Relaxed crystal structures

Zr2Fe3Si (Cmcm), relaxed in r2SCAN:
{"group": "Cmcm", "cell": {"a": 4.99, "b": 8.7, "c": 8.131}, "sites": [["Zr", "8f", 0, 0.337, 0.0585], ["Fe", "4a", 0, 0, 0], ["Fe", "8g", 0.2484, 0.0868, 0.25], ["Si", "4c", 0, 0.8344, 0.25]]}
